Relaxed point defects in BaSr3Ti4O12 (I4mm)

Each is one defect in a periodic cell, named by the atoms that it adds and removes. Nearby atoms may have rearranged, and its site needn't be the most stable one. Unless it was free, the lattice is the bulk crystal's, which may come from another functional.

Co in place of one Sr atom (Ba4CoO48Sr11Ti16, charge -1, atomic moments summing to 2 μB), loosely relaxed in r2SCAN:
80
Lattice="-7.8444 7.8444 0 7.8444 7.8444 0 0 7.8444 -7.9273" pbc="T T T"
O -1.935 9.839 -7.851
O 1.863 9.964 -7.875
O 5.911 13.688 -7.85
Ba -0.01 15.683 -7.91
Sr 3.949 15.686 -7.924
O 1.859 21.409 -7.874
O 1.893 13.582 -7.844
O -1.958 13.682 -7.847
O -1.959 17.69 -7.847
O 1.894 17.788 -7.846
O -5.651 15.687 -6.11
Ti 1.997 9.819 -5.985
O -3.965 9.934 -5.962
O 3.906 9.944 -5.956
O -3.939 13.589 -5.956
O 3.88 13.599 -5.959
Ti -5.848 13.707 -5.985
Ti -1.929 13.701 -5.959
Ti 1.991 13.709 -5.964
O 2.06 15.687 -5.966
Ti -1.93 17.666 -5.959
Ti 1.992 17.658 -5.965
Ti -1.915 9.756 -5.922
O -1.804 11.74 -5.866
Ti 5.931 13.767 -5.921
O -2.108 15.688 -5.89
O 5.609 15.688 -5.939
O -1.803 19.635 -5.865
O -0.03 6.117 -5.757
O -0.03 9.573 -5.764
O 1.758 11.741 -5.759
O -6.086 11.788 -5.759
O -0.026 13.832 -5.813
O -0.026 17.542 -5.814
Co 0.771 7.844 -4.647
Sr -3.91 7.842 -3.958
Sr -3.844 15.687 -3.957
Sr -0.01 3.95 -3.938
O 1.97 6.117 -3.893
O 1.966 9.566 -3.894
O -2.075 9.788 -3.891
O 5.829 9.767 -3.894
Sr -0.011 11.732 -3.938
Ba -3.93 11.771 -3.948
Ba 3.914 11.753 -3.948
O 5.766 13.74 -3.89
O -2.02 13.761 -3.894
O 1.986 13.839 -3.895
Sr 0.019 15.685 -3.948
O 1.982 17.534 -3.895
O 1.898 3.941 -2.044
Ti -1.91 5.923 -2.036
Ti 1.956 5.935 -2.01
Ti 1.956 9.748 -2.01
Ti -5.853 9.815 -1.997
Ti -1.91 9.76 -2.036
Ti 5.903 9.813 -1.989
O 7.813 9.813 -1.997
O 1.897 11.74 -2.045
Ti -1.94 13.713 -1.99
O -0.032 13.716 -2.001
Ti 1.99 13.714 -1.997
O -1.977 3.919 -1.913
O -0.036 5.836 -1.935
O 3.889 5.874 -1.861
O -2.088 7.841 -1.867
O 5.819 7.841 -1.916
O -0.037 9.846 -1.934
O 3.888 9.805 -1.867
O -1.977 11.764 -1.913
O -3.963 5.857 -1.837
O -5.868 7.841 -1.847
O -3.962 9.822 -1.841
O 2.014 7.841 -1.715
Sr -0.006 3.942 -0.038
Sr -3.866 7.842 -0.018
Sr -0.005 11.74 -0.037
Sr 3.958 11.746 -0.018
Sr -3.886 11.778 -0.018
Ba -0.002 15.684 -0.022

Co in place of one Sr atom (Ba4CoO48Sr11Ti16, atomic moments summing to 2.9 μB), loosely relaxed in r2SCAN:
80
Lattice="-7.8444 7.8444 0 7.8444 7.8444 0 0 7.8444 -7.9273" pbc="T T T"
Ba 0.007 7.861 -7.908
Ba 0.009 15.668 -7.906
O -1.938 9.885 -7.839
O 1.9 9.916 -7.842
O -1.936 13.648 -7.838
O 1.899 13.616 -7.841
O 5.908 13.669 -7.842
O -1.937 17.706 -7.843
O 1.91 17.724 -7.837
O 1.908 21.497 -7.837
Ti -1.985 9.765 -5.968
Ti 2.024 9.779 -5.968
O 3.903 9.857 -5.965
Ti -5.871 13.708 -5.976
O 3.902 13.675 -5.961
Ti 5.933 13.704 -5.974
Ti -1.985 13.769 -5.968
Ti 2.023 13.756 -5.968
Ti -1.911 17.675 -5.974
Ti 1.973 17.671 -5.976
O -3.939 9.842 -5.949
O -3.938 13.69 -5.944
O -5.852 15.702 -5.929
O -2.032 15.681 -5.917
O 1.994 15.675 -5.929
O 5.813 15.696 -5.916
O -0.016 5.931 -5.808
O -0.023 9.848 -5.761
O -5.978 11.766 -5.82
O -1.877 11.765 -5.784
O 5.949 11.766 -5.835
O -0.023 13.681 -5.759
O -0.017 17.6 -5.808
O 1.823 11.766 -5.745
Co -0.031 11.765 -5.043
Sr 0.029 7.873 -3.958
Sr -7.826 11.766 -3.953
Sr 0.029 15.663 -3.957
O -2.026 5.964 -3.9
O 1.986 5.972 -3.896
Sr -3.911 7.848 -3.946
Sr 3.934 7.842 -3.945
O -5.857 9.716 -3.897
O -2.05 9.69 -3.888
O 2.036 9.666 -3.884
O 5.818 9.725 -3.901
Ba -3.899 11.767 -3.932
Ba 3.911 11.767 -3.939
O -2.049 13.842 -3.886
O 2.037 13.867 -3.883
O -1.943 3.921 -1.956
O 1.895 3.921 -1.978
Ti -1.954 5.91 -2.021
O -0.025 5.889 -1.993
Ti 2.008 5.906 -2.009
Ti -5.837 9.783 -2.011
Ti -1.897 9.834 -2.044
Ti 1.965 9.829 -2.042
Ti 5.891 9.78 -2.023
O 7.819 9.797 -1.992
Ti -1.897 13.701 -2.042
Ti 1.965 13.706 -2.04
O -2.029 7.844 -1.868
O 5.814 7.843 -1.868
O -0.009 9.755 -1.948
O -1.979 11.766 -1.885
O 1.961 11.766 -1.897
O -0.009 13.779 -1.947
O -3.937 5.873 -1.843
O 3.9 5.863 -1.846
O 1.998 7.837 -1.848
O -5.846 7.851 -1.848
O -3.944 9.822 -1.846
O 3.906 9.814 -1.843
Sr 0.008 3.924 -0.201
Sr 0.021 11.768 -0.096
Sr -3.903 7.844 -0.035
Sr 3.942 7.841 -0.036
Sr -3.888 11.769 -0.041
Sr 3.944 11.771 -0.045

Co in place of one Sr atom (Ba4CoO48Sr11Ti16, charge +2, atomic moments summing to 2.9 μB), loosely relaxed in r2SCAN:
80
Lattice="-7.8444 7.8444 0 7.8444 7.8444 0 0 7.8444 -7.9273" pbc="T T T"
Ba 0.023 7.84 -7.883
O -1.962 9.881 -7.882
Sr 0.044 11.766 -7.856
O -1.963 13.647 -7.882
O -5.812 13.725 -7.911
Sr -4.051 15.694 -7.873
Ba 0.022 15.689 -7.881
Sr 3.793 15.679 -7.873
O 2.033 17.649 -7.91
Sr 0.022 19.61 -7.86
Sr 3.802 19.61 -7.897
O -1.978 21.491 -7.926
Sr 3.824 11.766 -7.831
Ti -1.999 9.712 -6.009
O 0.045 9.748 -5.992
O 2.013 11.765 -5.998
Ti -1.999 13.819 -6.009
O 0.045 13.783 -5.992
O 1.925 19.609 -5.969
O 0.004 5.891 -5.94
O -3.848 9.858 -5.893
O -3.848 13.671 -5.89
O 3.97 13.739 -5.939
Ti -5.963 13.751 -5.891
O -5.795 15.679 -5.938
O 2.05 15.695 -5.938
O -3.875 17.635 -5.941
O 0.003 17.64 -5.941
Ti 1.881 17.624 -5.891
O -1.908 19.609 -5.912
O -1.967 7.866 -5.839
Ti 1.87 9.839 -5.819
Ti 1.87 13.693 -5.819
Ti 5.823 13.688 -5.835
O -1.968 15.663 -5.838
Ti -2.022 17.687 -5.835
O -1.716 11.765 -5.708
O 1.911 5.924 -3.97
O 1.912 17.605 -3.97
Sr -0.025 3.921 -3.896
O -1.916 5.881 -3.939
Sr 0.021 7.856 -3.896
Sr 3.821 7.863 -3.901
O 1.996 9.715 -3.942
O -1.729 10.001 -3.946
Ba -4.192 11.766 -3.929
Co -1.367 11.765 -3.939
Ba 3.841 11.766 -3.907
O -1.729 13.528 -3.946
O 1.996 13.815 -3.942
Sr 0.021 15.675 -3.896
Sr 3.82 15.668 -3.902
O -1.917 17.649 -3.939
O -1.693 11.765 -2.178
O -1.892 3.92 -1.965
O 1.902 3.92 -1.954
Ti -2.017 5.844 -1.96
O 0.01 5.908 -1.966
O 2.059 7.826 -1.965
O -5.786 7.858 -1.965
O -1.973 7.864 -2.03
O -7.835 9.778 -1.964
Ti 5.828 9.843 -1.96
O -3.854 9.866 -2.01
O -3.853 13.664 -2.011
O -1.973 15.666 -2.03
O -3.865 5.889 -1.943
Ti 1.898 5.898 -1.888
O 0.04 9.723 -1.896
Ti -5.947 9.788 -1.888
Ti 1.87 9.836 -1.931
O 3.979 9.797 -1.942
O 2 11.765 -1.879
Ti 1.87 13.695 -1.931
O 0.039 13.806 -1.899
Ti -1.998 9.719 -1.836
Ti -1.998 13.812 -1.835
O 2.032 5.861 -0.01
O -5.813 9.823 -0.01
O -1.978 9.884 0.001

Co in place of one Sr atom (Ba4CoO48Sr11Ti16, charge +2, atomic moments summing to 1 μB), loosely relaxed in HSE06:
80
Lattice="-7.8444 7.8444 0 7.8444 7.8444 0 0 7.8444 -7.9273" pbc="T T T"
O 2.075 9.863 -7.843
O -1.933 13.647 -7.789
O 1.888 13.644 -7.808
O -5.891 13.742 -7.811
O 5.853 13.745 -7.819
O -2.109 17.663 -7.841
O 2.086 17.659 -7.846
O 5.729 17.701 -7.843
Ti -2.096 9.701 -6.034
O -0.016 9.651 -5.975
Ti 2.086 9.707 -6.029
Ti -5.779 13.677 -5.98
Ti 5.93 13.665 -5.978
Ti -1.911 17.654 -5.977
Ti 1.954 17.668 -5.98
O -3.91 13.58 -5.925
O 3.822 13.564 -5.935
Ti -1.83 13.805 -5.924
Ti 1.959 13.797 -5.948
O -2.12 15.709 -5.9
O 2.094 15.706 -5.903
O -0.012 17.586 -5.945
O -1.891 19.6 -5.895
O 1.85 19.598 -5.897
O -0.05 5.937 -5.838
O 2.068 7.858 -5.823
O -3.896 9.938 -5.774
O 3.864 9.923 -5.776
O -0.02 14.015 -5.811
O 5.725 15.709 -5.839
O -1.419 11.698 -5.72
O 1.394 11.696 -5.72
Co -0.005 10.958 -4.755
Sr 0.017 7.752 -3.953
Sr -7.81 11.764 -3.96
O -2.02 5.899 -3.89
O 1.965 5.877 -3.896
O -1.437 9.976 -3.927
O 1.419 9.977 -3.922
Ba -3.829 11.792 -3.914
Ba 3.872 11.789 -3.92
O -2.024 13.84 -3.865
O 2.004 13.84 -3.863
Sr -3.863 15.644 -3.916
Sr 3.912 15.623 -3.908
Sr 0.04 15.683 -3.907
O -1.902 17.625 -3.913
O 1.867 17.629 -3.914
Ti -5.787 9.788 -2.062
O -3.904 9.774 -2.075
O 3.8 9.76 -2.099
Ti 5.942 9.787 -2.059
O -0.04 5.822 -1.985
Ti -1.935 5.851 -2.042
Ti 1.998 5.858 -2.042
O -1.928 7.912 -1.996
O 1.873 7.889 -2.003
Ti 1.937 9.842 -1.96
Ti -1.868 13.702 -2.037
Ti 1.964 13.706 -2.041
O -0.046 2.023 -1.893
O 1.972 3.925 -1.931
O -3.932 5.966 -1.86
O 3.863 5.953 -1.87
O -5.894 7.889 -1.909
O 5.838 7.886 -1.895
Ti -1.812 9.853 -1.943
O 5.805 11.775 -1.918
O -0.016 13.771 -1.895
O -2.033 11.813 -1.822
O 2.002 11.812 -1.819
O -0.023 9.912 -1.627
Sr 0.021 3.924 -0.085
Sr -3.853 7.81 -0.072
Sr 3.909 7.795 -0.079
Sr -3.881 11.816 -0.06
Sr 3.919 11.825 -0.081
Ba 0.009 7.813 -0.016
Sr 0.039 11.848 -0.01
Ba 0.02 15.673 -0.011

Co in place of one Sr atom (Ba4CoO48Sr11Ti16, charge +1, atomic moments summing to 1.9 μB), loosely relaxed in HSE06:
80
Lattice="-7.8444 7.8444 0 7.8444 7.8444 0 0 7.8444 -7.9273" pbc="T T T"
Ba 0.003 7.842 -7.884
O -1.953 9.871 -7.873
O -5.815 13.728 -7.907
O -1.952 13.659 -7.873
Sr -4.044 15.691 -7.875
Ba 0.003 15.689 -7.883
Sr 3.801 15.683 -7.875
O 2.031 17.647 -7.907
Sr -0.009 19.61 -7.885
Sr 3.803 19.611 -7.895
Sr 0.006 11.765 -7.838
Sr 3.821 11.766 -7.845
Ti -2.024 9.738 -5.976
O 0.07 9.758 -5.976
O 2.029 11.764 -5.991
Ti -2.024 13.792 -5.977
O 0.071 13.771 -5.975
O 1.936 19.609 -5.963
O -3.851 9.837 -5.906
O -7.828 13.735 -5.94
O -3.851 13.693 -5.907
O 3.991 13.739 -5.942
Ti -5.975 13.75 -5.889
O -5.795 15.678 -5.938
O 2.05 15.696 -5.938
O -3.853 17.635 -5.943
O 0.017 17.639 -5.94
Ti 1.869 17.625 -5.889
O -1.901 19.61 -5.904
O -1.951 7.87 -5.85
Ti 1.858 9.838 -5.819
Ti 1.859 13.693 -5.818
Ti 5.815 13.696 -5.847
O -1.951 15.659 -5.849
Ti -2.029 17.679 -5.847
O -1.755 11.765 -5.734
O 1.922 5.922 -3.971
O 1.923 17.607 -3.971
Sr -0.016 3.921 -3.901
O -1.913 5.88 -3.941
Sr -0.013 7.877 -3.9
Sr 3.818 7.853 -3.905
O 2.011 9.722 -3.945
O -1.765 9.974 -3.944
Ba -4.155 11.765 -3.93
Co -1.287 11.765 -3.939
Ba 3.844 11.766 -3.911
O -1.765 13.555 -3.944
O 2.01 13.808 -3.943
Sr -0.013 15.654 -3.9
Sr 3.817 15.677 -3.905
O -1.914 17.65 -3.941
O -1.742 11.764 -2.148
O -1.889 3.92 -1.964
O 1.917 3.92 -1.952
Ti -2.026 5.854 -1.957
O 0.021 5.905 -1.961
O 2.055 7.826 -1.96
O -5.79 7.859 -1.96
O -1.956 7.872 -2.022
O -7.823 9.781 -1.962
O -3.856 9.842 -1.993
Ti 5.819 9.834 -1.956
O -3.856 13.687 -1.994
O -1.956 15.658 -2.021
O -3.846 5.894 -1.941
Ti 1.882 5.898 -1.886
Ti -2.023 9.747 -1.863
O 0.065 9.739 -1.903
Ti -5.963 9.788 -1.886
Ti 1.857 9.837 -1.932
O 3.998 9.793 -1.941
O 2.019 11.765 -1.88
Ti 1.857 13.695 -1.932
Ti -2.024 13.783 -1.863
O 0.064 13.791 -1.903
O 2.03 5.866 -0.013
O -5.814 9.818 -0.013
O -1.967 9.883 -0.012
O -1.967 13.647 -0.011

Co in place of one Sr atom (Ba4CoO48Sr11Ti16, atomic moments summing to 2.9 μB), relaxed in HSE06:
80
Lattice="-7.8444 7.8444 0 7.8444 7.8444 0 0 7.8444 -7.9273" pbc="T T T"
Ba -7.832 15.696 -7.926
Ba 0.012 15.682 -7.926
O -1.957 9.866 -7.821
O 1.907 9.892 -7.826
O 1.907 13.641 -7.826
O -5.925 13.665 -7.818
O -1.958 13.665 -7.821
O 5.892 13.679 -7.823
O -1.952 17.699 -7.823
O 1.919 17.713 -7.818
Ti -1.975 9.768 -5.985
Ti 2.032 9.777 -5.989
Ti -5.857 13.706 -5.993
Ti 5.944 13.703 -5.99
Ti -1.975 13.766 -5.985
Ti 2.032 13.757 -5.989
Ti -1.9 17.677 -5.991
Ti 1.987 17.674 -5.993
O -2.018 7.857 -5.901
O 1.973 7.856 -5.908
O -3.943 9.832 -5.926
O 3.893 9.84 -5.941
O -3.943 13.699 -5.927
O 3.894 13.692 -5.942
O -2.019 15.674 -5.902
O 1.973 15.675 -5.908
O -0.025 5.919 -5.813
O -0.031 9.844 -5.769
O -5.97 11.766 -5.822
O -1.887 11.766 -5.791
O 1.831 11.766 -5.763
O 5.93 11.766 -5.837
O -0.031 13.688 -5.77
O -0.025 17.612 -5.812
Co -0.023 11.766 -5.027
Sr -3.9 7.845 -3.963
Sr 0.033 7.875 -3.974
Sr -7.812 11.768 -3.955
Sr -3.9 15.69 -3.962
Sr 0.033 15.658 -3.973
O -2.014 5.949 -3.887
O 1.969 5.956 -3.881
O -5.876 9.731 -3.882
O -2.042 9.705 -3.864
O 2.019 9.688 -3.869
O 5.83 9.738 -3.887
Ba -3.896 11.766 -3.936
Ba 3.913 11.766 -3.942
O -2.043 13.828 -3.864
O 2.019 13.845 -3.869
Ti -1.881 9.832 -2.056
Ti 1.979 9.829 -2.057
Ti -1.881 13.703 -2.057
Ti 1.979 13.707 -2.057
O 1.9 3.921 -1.957
Ti -1.938 5.91 -2.043
O -0.037 5.881 -1.968
Ti 2.016 5.906 -2.029
Ti -5.828 9.784 -2.029
Ti 5.906 9.781 -2.043
O 7.807 9.805 -1.969
O -1.961 3.921 -1.933
O 3.888 5.87 -1.851
O -2.028 7.839 -1.87
O 1.983 7.834 -1.861
O 5.816 7.847 -1.87
O -5.861 7.852 -1.861
O -3.956 9.818 -1.852
O -0.016 9.766 -1.929
O 3.897 9.806 -1.851
O -1.988 11.766 -1.875
O 1.962 11.766 -1.89
O -0.017 13.766 -1.929
O -3.947 5.881 -1.85
Sr 0.015 3.922 -0.187
Sr 3.948 7.842 -0.057
Sr -3.896 7.85 -0.058
Sr -3.892 11.767 -0.058
Sr 0.033 11.767 -0.107
Sr 3.947 11.766 -0.072

Co in place of one Sr atom (Ba4CoO48Sr11Ti16, charge -1, atomic moments summing to 2 μB), relaxed in HSE06:
80
Lattice="-7.8444 7.8444 0 7.8444 7.8444 0 0 7.8444 -7.9273" pbc="T T T"
Ba 0.012 15.69 -7.916
O -2.03 9.877 -7.846
O 1.995 9.852 -7.847
O -5.921 13.717 -7.825
O -1.944 13.68 -7.824
O 1.908 13.702 -7.842
O 5.886 13.691 -7.835
O -2.037 17.703 -7.83
O 2.002 17.678 -7.833
O -0.015 9.573 -5.961
Ti -1.935 9.782 -5.979
Ti 1.993 9.778 -5.987
O 3.861 13.626 -5.95
Ti -5.807 13.708 -5.983
Ti 1.969 13.697 -5.967
Ti 5.92 13.713 -5.984
Ti -1.926 17.641 -5.979
Ti 2.013 17.643 -5.983
O -3.926 9.898 -5.861
O 3.871 9.893 -5.857
O -3.932 13.629 -5.937
Ti -1.858 13.706 -5.946
O -5.766 15.684 -5.85
O -2.103 15.717 -5.902
O 2.054 15.718 -5.873
O 5.713 15.681 -5.894
O -0.029 17.598 -5.876
O 1.842 19.618 -5.868
O -0.04 5.962 -5.816
O -1.757 11.781 -5.815
O 1.715 11.785 -5.848
O 5.948 11.777 -5.842
O -0.02 13.932 -5.843
Co 0.004 11.13 -4.688
Sr -3.903 7.842 -3.963
Sr 0.042 7.805 -3.968
Sr -7.813 11.763 -3.98
Sr -3.884 15.694 -3.963
Sr 0.049 15.684 -3.967
O -2.024 5.948 -3.875
O 1.966 5.901 -3.88
O -5.934 9.796 -3.88
O -1.863 9.78 -3.881
O 1.797 9.843 -3.886
O 5.893 9.763 -3.879
Ba -3.872 11.776 -3.944
Ba 3.906 11.773 -3.947
O 2.018 13.827 -3.872
O -2.038 13.851 -3.875
O -0.04 5.838 -1.974
Ti -1.931 5.897 -2.018
Ti 2.02 5.898 -2.015
Ti -5.817 9.796 -2.02
Ti -1.86 9.847 -2.027
Ti 1.962 9.846 -2.034
O 3.864 9.765 -1.965
Ti 5.923 9.795 -2.02
Ti -1.871 13.703 -2.049
Ti 1.984 13.711 -2.049
O -0.038 2.02 -1.914
O -2.018 3.933 -1.921
O 1.955 3.93 -1.902
O 3.882 5.932 -1.863
O -5.909 7.866 -1.908
O -1.972 7.864 -1.897
O 1.91 7.857 -1.946
O 5.85 7.86 -1.875
O -3.94 9.778 -1.95
O -2.04 11.788 -1.864
O -0.021 13.736 -1.928
O -3.949 5.939 -1.849
O -0.024 9.854 -1.794
O 2.004 11.79 -1.833
Sr 0.023 3.926 -0.079
Sr -3.895 3.94 -0.038
Sr -3.872 7.835 -0.019
Sr 3.941 7.84 -0.022
Sr -3.887 11.777 -0.027
Sr 0.038 11.781 -0.025
Ba 0.012 15.677 -0.005

V in place of one Sr atom (Ba4O48Sr11Ti16V, charge +3), loosely relaxed in r2SCAN:
80
Lattice="-7.8444 7.8444 0 7.8444 7.8444 0 0 7.8444 -7.9273" pbc="T T T"
Ba 0.007 7.812 -7.866
O -2.153 17.522 -7.891
O 5.738 17.542 -7.916
Sr -3.941 11.82 -7.816
Sr 0.03 11.814 -7.818
Sr 3.889 11.806 -7.773
Sr -4.004 15.632 -7.753
Ba -0.002 15.685 -7.842
Sr 3.876 15.66 -7.781
Sr 0.009 19.64 -7.598
O 0.039 9.813 -6.169
O -2.009 11.801 -6.184
Ti -1.937 9.861 -6.078
O 2.029 11.764 -6.005
O -3.93 13.751 -6.023
O 3.964 13.784 -5.99
O -5.867 15.659 -5.997
O 2.003 15.71 -5.99
O 0.009 17.681 -5.97
O -1.968 19.604 -5.993
O 0.017 5.847 -5.857
O -5.859 11.757 -5.891
O 0 13.75 -5.95
Ti 1.884 9.821 -5.814
O 3.94 9.759 -5.837
Ti -5.897 13.723 -5.823
Ti -1.969 13.698 -5.817
Ti 1.876 13.678 -5.83
Ti 5.846 13.741 -5.812
O -1.958 15.703 -5.838
Ti -2.023 17.619 -5.803
Ti 1.932 17.629 -5.805
O -1.895 7.924 -5.695
O -3.827 9.775 -5.746
Sr 0.04 7.797 -3.957
Sr 3.885 7.824 -3.952
O 1.883 9.644 -3.983
O -1.068 10.679 -3.97
O -2.064 13.73 -3.981
O 2.031 13.839 -4.005
Sr -0.015 15.62 -3.956
Sr 3.863 15.641 -3.979
Sr 0.007 3.929 -3.917
O 2.009 5.946 -3.949
O 5.986 9.856 -3.904
Ba -3.899 11.777 -3.934
Ba 3.861 11.763 -3.947
O 5.873 13.644 -3.945
O 1.857 17.582 -3.946
V -0.237 11.526 -2.734
O 1.626 11.676 -2.302
O -0.089 13.387 -2.266
O -1.884 7.904 -2.203
O -3.891 9.742 -2.159
O 0 5.84 -2.019
O 3.922 9.8 -2.026
Ti 5.922 9.85 -1.962
O -5.877 11.753 -1.996
Ti 1.975 13.758 -1.957
O 1.847 15.621 -1.983
O -1.894 15.682 -2.045
O -0.006 2.022 -1.867
O -1.963 3.915 -1.853
Ti 1.911 5.844 -1.879
Ti -1.964 5.856 -1.898
O 3.928 5.9 -1.907
O 1.917 7.859 -1.939
Ti 2.072 9.723 -1.876
Ti -5.922 9.833 -1.888
O 3.872 13.694 -1.946
Ti -2.063 13.839 -1.876
O -0.047 9.992 -1.75
O -1.841 11.724 -1.8
Ti -2.112 9.68 -1.738
O -1.987 6.02 -0.069
O -5.696 9.801 -0.065
O 1.869 13.561 -0.1
O 1.959 5.839 -0.021
O 5.928 5.95 -0.009
O 2.1 9.908 -0.02

V in place of one Sr atom (Ba4O48Sr11Ti16V, charge +1, atomic moments summing to 1.8 μB), loosely relaxed in r2SCAN:
80
Lattice="-7.8444 7.8444 0 7.8444 7.8444 0 0 7.8444 -7.9273" pbc="T T T"
O -5.726 13.811 -7.864
O 5.701 13.817 -7.869
Ba 0.026 15.726 -7.906
O 1.976 9.761 -7.846
O -2.139 13.781 -7.842
O 2.127 13.767 -7.842
O -2.021 17.642 -7.841
O 5.845 17.591 -7.838
O 1.999 17.663 -7.832
O -2.123 11.79 -5.965
O 2.101 11.792 -5.954
O 5.742 11.792 -5.961
O -0.007 13.602 -5.995
Ti -5.796 13.67 -6.031
Ti -1.922 13.726 -5.963
Ti 1.977 13.725 -5.966
Ti 5.809 13.661 -6.043
Ti -1.925 17.613 -5.965
Ti 2.046 17.6 -5.96
O -0.015 21.427 -6.035
Ti 1.968 9.818 -5.935
Ti -1.867 9.85 -5.935
O -0.012 10.107 -5.934
O -5.778 11.794 -5.935
O -3.987 17.445 -5.877
O 3.942 17.453 -5.872
O -0.028 17.78 -5.892
O -1.869 15.69 -5.82
O 1.845 15.689 -5.826
O -1.56 7.843 -5.662
O 1.537 7.853 -5.663
O -3.988 13.945 -5.734
O 3.97 13.946 -5.735
V -0.005 7.121 -4.617
Sr 0.024 19.516 -3.952
O -1.552 5.945 -3.886
O 1.539 5.953 -3.883
Sr -3.823 7.892 -3.912
Sr 3.922 7.889 -3.916
O -5.917 9.832 -3.909
O 5.888 9.839 -3.906
O -1.954 9.911 -3.889
O 1.945 9.915 -3.887
Ba -3.917 11.769 -3.936
Sr 0.032 11.754 -3.933
Ba 3.956 11.775 -3.93
O -1.854 13.691 -3.918
O 1.833 13.694 -3.916
Sr 0.027 15.696 -3.942
O 3.853 5.933 -2.091
O 3.942 13.784 -2.078
O -0.019 1.991 -1.951
Ti -1.852 5.899 -1.957
Ti 1.951 5.921 -1.976
O 5.837 7.856 -1.994
Ti -5.844 9.795 -2.007
Ti -1.884 9.783 -2.032
Ti 1.956 9.793 -2.037
Ti 5.904 9.789 -2.008
Ti -1.917 13.703 -2.033
Ti 2.032 13.726 -2.039
O 1.964 15.697 -1.998
O 1.931 3.942 -1.889
O -1.96 3.953 -1.874
O -2.001 7.877 -1.923
O 1.987 7.882 -1.918
O -3.943 9.804 -1.921
O 3.914 9.819 -1.913
O -0.005 9.928 -1.871
O -0.025 13.701 -1.861
O -2.004 11.803 -1.827
O 1.971 11.81 -1.839
O -0.01 5.844 -1.657
Sr -3.87 7.879 -0.06
Sr 3.906 7.886 -0.074
Sr -3.936 11.709 -0.06
Sr 3.968 11.72 -0.055
Sr 0.035 3.891 -0.014
Sr 0.041 11.731 -0.014
Ba 0.017 15.692 -0.04

V in place of one Sr atom (Ba4O48Sr11Ti16V, charge -1, atomic moments summing to 1.8 μB), loosely relaxed in r2SCAN:
80
Lattice="-7.8444 7.8444 0 7.8444 7.8444 0 0 7.8444 -7.9273" pbc="T T T"
O -1.913 9.847 -7.868
O 1.865 9.95 -7.874
O 1.904 13.581 -7.865
O -1.957 13.673 -7.855
Ba -0.024 15.686 -7.905
Sr 3.949 15.684 -7.923
O -1.954 17.699 -7.855
O 1.903 17.792 -7.864
O 1.866 21.424 -7.874
O -1.913 21.525 -7.868
O -3.943 9.943 -5.976
Ti 1.995 9.869 -5.996
O 3.899 9.934 -5.97
O -3.945 13.596 -5.966
O 3.902 13.586 -5.973
Ti -5.85 13.66 -5.994
O -5.723 15.687 -6.027
O 2.1 15.687 -5.997
O 5.631 15.687 -5.961
Ti -1.956 9.764 -5.912
O -1.78 11.737 -5.873
Ti -1.933 13.707 -5.946
Ti 1.968 13.735 -5.946
Ti 5.888 13.761 -5.911
O -2.099 15.687 -5.903
Ti 1.969 17.637 -5.949
Ti -1.932 17.661 -5.945
O -1.779 19.637 -5.873
O 1.771 11.738 -5.767
O -6.074 11.792 -5.767
O -0.004 13.836 -5.826
O -0.004 17.537 -5.823
O -0.009 6.167 -5.717
O -0.009 9.519 -5.716
V 0.723 7.842 -4.568
Sr -0.028 3.957 -3.921
O 1.939 6.163 -3.907
Sr -3.905 7.84 -3.942
O 1.941 9.521 -3.908
O -2.079 9.78 -3.898
O 5.836 9.77 -3.914
Sr -0.029 11.723 -3.921
Ba -3.932 11.773 -3.928
Ba 3.912 11.753 -3.929
O 5.766 13.748 -3.898
O -2.007 13.757 -3.914
O 1.995 13.844 -3.923
Sr -3.843 15.684 -3.932
Sr -0.012 15.685 -3.931
O 1.996 17.529 -3.923
O 1.911 11.741 -2.057
O -5.933 11.79 -2.057
Ti -1.945 5.916 -2.014
Ti 1.936 5.921 -1.974
Ti -5.875 9.808 -2.008
Ti -1.944 9.766 -2.014
O -0.03 9.821 -1.95
Ti 1.937 9.753 -1.976
Ti 5.884 9.814 -1.97
Ti -1.96 13.713 -1.97
O -0.01 13.718 -2.014
Ti 1.968 13.711 -2.006
O -0.01 17.655 -2.013
O -1.949 3.92 -1.935
O -0.031 5.861 -1.948
O 3.908 5.879 -1.875
O -5.851 7.843 -1.856
O -2.075 7.842 -1.868
O 5.85 7.842 -1.937
O 3.907 9.803 -1.876
O -1.948 11.763 -1.934
O -3.956 5.857 -1.839
O -3.956 9.826 -1.84
O 2.028 7.842 -1.727
Sr -0.023 3.95 -0.037
Sr -3.888 7.841 0.001
Sr -0.023 11.731 -0.036
Sr 3.959 11.743 -0.028
Sr -3.886 11.783 -0.028
Ba -0.008 15.686 -0.008
